Tetragonal Mg8Ir2MnCu from first principles

This crystal was derived from Mg4IrCu (I422; itself a constructed crystal) by replacing 50% of the Cu by Mn in an ordered pattern.

Method
Our DFT code relaxed the cell in r2SCAN, with our DFT code's soft PAW datasets, plane waves to 500 eV, Gaussian smearing of 0.1 eV. A copy was also relaxed with the hybrid HSE06 (our DFT code).

Computing times, on virtual CPUs of a shared AMD EPYC server
Method | k-points | One run
r2SCAN (our DFT code) | 7×6×6 | 2.6 min on 2 CPUs
LAK (VASP) | 7×6×6 | not given
MS-B86bl (VASP) | 7×6×6 | not given
HSE06 (our DFT code) | 7×6×6 | 1.7 min on 16 CPUs
PBEsol+DMFT (w2dynamics) | 6×6×6 | not given
One run is the wall time to compute the 12-atom cell from scratch, at fixed geometry with those k-points, plus any analysis of its bands, orbitals and charges, which differs between methods. DMFT's k-points and times are for primitive cells, which can have fewer atoms, and one run covers its bands and all the iterations of its loop.

r2SCAN tends to overstate a metal's moments. The formation energy's elemental references include antiferromagnetic fcc Mn. HSE06 tends to make a metal's bands too wide and its moments too large, so a GGA is often nearer to measurement. Bulk Mg8Ir2MnCu was computed with parallel spins. At its relaxed geometry under PBEsol, the lower of two antiparallel starts ends about 55 meV per magnetic atom lower, so the moment, gap and stability given are not the ground state's.

Structure
The crystal is tetragonal (P422). Its primitive cell in fractional coordinates:
a, b, c = 5.325, 6.471, 6.471 Å; α, β, γ = 90°, 90°, 90°
Mg 0.7543 0.6666 0.18
Mg 0.2457 0.18 0.6666
Mg 0.7543 0.18 0.3334
Mg 0.2457 0.6666 0.82
Mg 0.7543 0.3334 0.82
Mg 0.2457 0.82 0.3334
Mg 0.7543 0.82 0.6666
Mg 0.2457 0.3334 0.18
Mn 0.5 0 0
Cu 0 0.5 0.5
Ir 0 0 0
Ir 0.5 0.5 0.5

Stability
At 0 K, r2SCAN finds no imaginary vibration at the zone centre. Its r2SCAN energy of mixing from Mg4IrCu and Mg4IrMn in the I422 structure is −5 meV/atom.

Properties
Formation energy (eV/atom): r2SCAN gives −0.209, HSE06 gives −0.235
Spin moment per atom (μB): r2SCAN gives 0.38, HSE06 gives 0.41
Volume per atom (Å³): r2SCAN gives 18.58, HSE06 gives 18.86

It has no band gap in r2SCAN. It has none in HSE06 either. r2SCAN-L in the program VASP has no result, as it failed a test of convergence. Dynamical mean-field theory (PBEsol+DMFT in w2dynamics; U = 6 eV and J = 0.76 eV on Mn d) describes the paramagnet at 600 K. Such results depend on U and J. The paramagnet is a metal whose carriers scatter strongly off the large moments of Mn, so no mass enhancement is given. It has unscreened d moments of up to 3.5 μB.